Relaxed point defects in ZrGaAsO6 (P312)

Each is one defect in a periodic cell, named by the atoms that it adds and removes. Nearby atoms may have rearranged, and its site needn't be the most stable one. Unless it was free, the lattice is the bulk crystal's, which may come from another functional.

One O vacancy (As12Ga12O71Zr12), relaxed in HSE06:
107
Lattice="9.7715 0 -4.5491 -4.8858 8.4624 -4.5491 9.7715 16.9248 -4.5491" pbc="T T T"
O 13.894 23.897 -12.415
As 12.218 18.334 -11.365
Ga 9.773 19.752 -11.352
Ga 14.644 19.773 -11.375
Ga 12.212 23.964 -11.379
O 15.587 18.381 -10.354
O 8.267 14.132 -10.347
O 10.551 15.393 -10.336
O 8.065 17.024 -10.323
O 12.947 17.02 -10.332
O 10.711 18.37 -10.325
O 8.108 19.644 -10.315
O 12.997 19.637 -10.332
O 10.511 21.248 -10.344
O 8.269 22.592 -10.343
Zr 7.316 12.685 -9.086
Zr 12.2 12.688 -9.089
Zr 9.78 16.913 -9.103
Zr 14.653 16.922 -9.098
Zr 7.332 21.189 -9.108
O 8.934 9.891 -7.918
O 6.487 11.246 -7.902
O 6.363 14.134 -7.859
O 16.179 14.114 -7.87
O 16.378 17.006 -7.863
O 6.54 19.652 -7.865
O 9.042 21.241 -7.855
O 4.171 21.272 -7.873
O 3.954 9.888 -7.849
O 11.449 11.179 -7.83
O 4.122 12.781 -7.828
O 9.039 12.779 -7.846
O 13.926 12.783 -7.847
O 11.274 14.134 -7.834
O 4.095 15.39 -7.833
O 8.984 15.394 -7.842
O 13.876 15.401 -7.847
O 6.618 17.016 -7.841
O 11.478 17.007 -7.829
O 8.834 18.35 -7.835
O 13.718 18.338 -7.825
O 3.951 18.385 -7.842
O 11.432 19.611 -7.835
O 6.428 22.68 -7.845
As 7.276 9.788 -6.949
Ga 7.3 15.484 -6.86
As 7.297 18.362 -6.864
As 4.902 5.671 -6.848
Ga 12.232 7.054 -6.816
As 2.434 9.859 -6.81
As 12.214 9.886 -6.798
Ga -0.013 11.276 -6.807
Ga 4.878 11.287 -6.806
Ga 9.748 11.26 -6.83
As 4.863 14.107 -6.812
As 9.762 14.094 -6.816
As 14.669 14.101 -6.839
Ga 2.434 15.516 -6.823
Ga 12.211 15.511 -6.803
Ga 9.767 19.737 -6.825
Ga 7.406 6.987 -6.642
O 8.046 11.077 -5.866
O 8.105 2.672 -5.795
O 10.515 4.299 -5.812
O 5.636 4.356 -5.815
O 8.303 5.587 -5.755
O 3.401 5.68 -5.809
O 0.786 6.917 -5.81
O 10.572 6.909 -5.793
O 5.675 7.005 -5.841
O 3.144 8.541 -5.789
O 0.926 9.892 -5.796
O 10.707 9.905 -5.785
O -1.677 11.153 -5.787
O 3.188 11.17 -5.797
O 0.724 12.78 -5.797
O 5.61 12.794 -5.785
O 10.48 12.774 -5.782
O 3.364 14.135 -5.777
O 8.244 14.124 -5.797
O 5.657 15.402 -5.793
O 10.531 15.4 -5.78
O 8.006 16.993 -5.792
O 8.112 8.423 -5.654
O -1.749 8.535 -5.736
O 5.697 9.932 -5.715
Zr 9.584 16.934 -4.661
Zr 4.88 8.526 -4.551
Zr 9.761 8.455 -4.557
Zr 7.322 12.64 -4.577
Zr 2.451 4.229 -4.548
Zr 7.315 4.196 -4.518
Zr 0.037 8.457 -4.526
O 6.537 2.678 -3.304
O 4.155 4.305 -3.307
O 1.507 5.675 -3.319
O 6.389 5.666 -3.308
O -0.807 6.935 -3.268
O 4.104 6.924 -3.299
O 1.734 8.554 -3.286
O 6.59 8.558 -3.277
O 3.945 9.922 -3.272
O 6.554 11.17 -3.285
As 2.44 1.394 -2.25
As 0.027 5.622 -2.274
As 4.876 5.642 -2.279
O 0.916 1.401 -1.21
